Relaxed structures: In0.0625Ga0.9375As0.5625Sb0.4375/In0.75Al0.25As0.9375Sb0.0625 on InP(110)

Each layer is strained to the substrate's lattice, and an alloy is one quasirandom cell.

Bulk In0.0625Ga0.9375As0.5625Sb0.4375, strained in its (110) plane (9 As, 15 Ga, 1 In and 7 Sb atoms), relaxed in r2SCAN+rVV10:
32
Lattice="8.3226 0 0 0 11.77 0 0 0 8.3194" pbc="T T T"
Ga 4.159 0.074 0.931
In 0 0.23 1.042
As 2.022 4.385 1.025
Sb 6.278 4.389 1.033
Ga 4.041 5.777 1.041
Ga 0.1 5.951 1.028
Sb 2.104 10.248 1.027
Sb 6.218 10.242 1.021
Sb 4.136 1.51 3.142
Ga 2.003 3.062 3.141
Ga 6.331 8.72 3.138
As 0.041 7.307 3.152
Sb 4.132 7.286 3.165
Ga 2.003 8.831 3.245
As 0.037 1.608 3.256
Ga 6.33 2.968 3.251
Ga 0.099 0.102 5.206
As 2.056 4.414 5.21
As 6.275 4.413 5.222
Ga 4.163 5.686 5.201
Ga 0.012 5.86 5.214
As 2.023 10.326 5.219
Sb 6.287 10.318 5.215
Ga 4.052 11.742 5.285
As 0.027 1.606 7.149
As 4.127 1.519 7.234
Ga 6.241 2.898 7.162
As 0.042 7.297 7.248
Sb 4.13 7.288 7.237
Ga 1.981 8.81 7.16
Ga 2.072 2.991 7.25
Ga 6.35 8.694 7.258

Bulk In0.75Al0.25As0.9375Sb0.0625, strained in its (110) plane (4 Al, 15 As, 12 In and 1 Sb atoms), relaxed in r2SCAN+rVV10:
32
Lattice="8.3226 0 0 0 11.77 0 0 0 8.613" pbc="T T T"
As 2.094 10.162 0.977
As 2.197 4.461 1.075
As 6.132 4.485 1.067
In 0.029 5.895 1.053
Al 4.137 5.903 1.06
As 6.237 10.267 1.076
In 0.034 11.767 1.06
In 4.132 11.765 1.062
As 0.018 1.51 3.21
In 2.129 3.014 3.233
In 6.18 2.988 3.248
As 4.136 7.134 3.217
As 0.024 7.335 3.219
In 6.184 8.734 3.158
In 2.144 8.827 3.249
As 4.125 1.362 3.318
In 0.121 0.075 5.399
Al 4.045 0.055 5.401
As 2.177 4.495 5.382
As 6.141 4.517 5.392
In 0.01 5.935 5.404
Al 4.144 5.923 5.398
Sb 6.159 10.336 5.378
As 2.191 10.244 5.493
As 4.14 1.389 7.449
In 2.132 3.018 7.531
In 6.182 2.997 7.519
As 4.045 7.225 7.547
As 0.116 7.426 7.543
Al 2.139 8.804 7.53
As 0.01 1.539 7.556
In 6.19 8.735 7.602

A superlattice of the two layers (8 Al, 48 As, 30 Ga, 26 In and 16 Sb atoms), relaxed in r2SCAN:
128
Lattice="8.3226 0 0 0 11.77 0 0 0 33.8647" pbc="T T T"
Ga 4.13 0.054 0.995
In 0.031 0.216 1.048
Ga 4.04 5.923 0.951
Sb 2.118 10.198 1.01
Sb 6.267 4.531 1.11
Ga 0.12 6.024 1.123
Sb 6.204 10.292 1.13
As 2.052 4.515 1.176
Sb 4.137 7.371 3.145
Sb 4.135 1.57 3.154
As 0.049 1.664 3.241
Ga 2.018 3.125 3.224
As 0.047 7.377 3.231
Ga 6.344 8.78 3.233
Ga 6.332 3.03 3.275
Ga 2.003 8.895 3.295
Ga 0.095 0.189 5.228
Ga 4.169 5.749 5.188
Ga 4.054 0.044 5.306
As 2.059 4.479 5.274
As 6.279 4.462 5.259
Ga 0.012 5.915 5.263
As 2.02 10.409 5.253
Sb 6.29 10.399 5.279
As 0.031 1.675 7.189
Ga 6.242 2.965 7.212
Sb 4.14 7.355 7.243
Ga 1.988 8.881 7.194
As 4.13 1.583 7.259
Ga 2.078 3.055 7.299
As 0.046 7.369 7.277
Ga 6.356 8.767 7.308
Ga 4.159 0.14 9.269
In 0.002 0.294 9.404
As 2.029 4.462 9.372
Sb 6.28 4.464 9.398
Ga 4.044 5.858 9.391
Ga 0.105 6.019 9.362
Sb 2.11 10.311 9.394
Sb 6.215 10.307 9.391
Sb 4.137 1.589 11.469
Ga 2.011 3.148 11.483
Sb 4.134 7.34 11.548
As 0.05 7.377 11.469
Ga 6.335 8.773 11.499
As 0.045 1.691 11.612
Ga 6.332 3.046 11.624
Ga 2.011 8.897 11.624
Ga 0.01 5.952 13.521
Sb 6.285 10.399 13.546
Ga 4.054 0.031 13.587
Ga 0.09 0.185 13.568
As 2.046 4.489 13.551
As 6.287 4.488 13.606
Ga 4.163 5.767 13.624
As 2.022 10.396 13.607
As 4.146 1.583 15.505
Ga 2.086 2.985 15.522
As 0.019 7.421 15.506
As 0.015 1.617 15.566
Ga 6.237 2.97 15.555
Ga 6.337 8.824 15.614
Ga 1.999 8.888 15.577
Sb 4.155 7.365 15.696
In 4.154 0.007 17.633
As 2.174 4.344 17.566
As 6.15 4.326 17.623
In 0.01 5.817 17.608
As 2.066 10.217 17.634
As 6.254 10.223 17.593
In 0.002 0.035 17.684
Al 4.152 5.751 17.796
In 6.181 8.673 19.685
In 2.124 2.955 19.789
As 0.021 7.259 19.782
In 2.136 8.767 19.836
As 4.121 1.297 19.939
As 0.012 1.462 19.87
In 6.177 2.918 19.866
As 4.134 7.06 19.88
Sb 6.148 10.247 21.941
As 2.176 4.429 21.958
As 6.136 4.465 21.994
In 0.011 5.878 21.996
Al 4.138 5.861 22.044
In 0.118 11.747 22.018
Al 4.04 11.751 22.015
As 2.194 10.157 22.099
As 4.137 1.318 24.064
In 6.182 2.927 24.107
In 2.125 2.953 24.117
Al 2.13 8.728 24.137
As 0.007 1.466 24.154
As 4.04 7.159 24.173
As 0.113 7.345 24.159
In 6.189 8.663 24.185
As 2.086 10.098 26.181
As 2.193 4.38 26.297
As 6.13 4.409 26.272
In 0.026 5.825 26.302
Al 4.134 5.823 26.274
As 6.237 10.193 26.276
In 0.028 11.701 26.269
In 4.131 11.693 26.297
As 0.011 1.431 28.421
In 6.177 2.908 28.445
As 4.137 7.081 28.4
In 6.188 8.681 28.375
In 2.131 8.753 28.436
In 2.123 2.929 28.463
As 0.015 7.255 28.491
As 4.125 1.28 28.568
Al 4.138 5.849 30.549
As 2.191 4.413 30.615
As 6.126 4.446 30.574
Sb 6.149 10.265 30.621
In 0.121 11.762 30.606
Al 4.035 0.001 30.677
In 0.013 5.836 30.687
As 2.19 10.174 30.67
As 0.03 1.55 32.691
In 6.17 2.928 32.693
As 4.032 7.156 32.661
Al 2.125 8.713 32.666
As 4.104 1.333 32.758
In 2.126 3.046 32.847
In 6.207 8.613 32.816
As 0.137 7.297 32.874
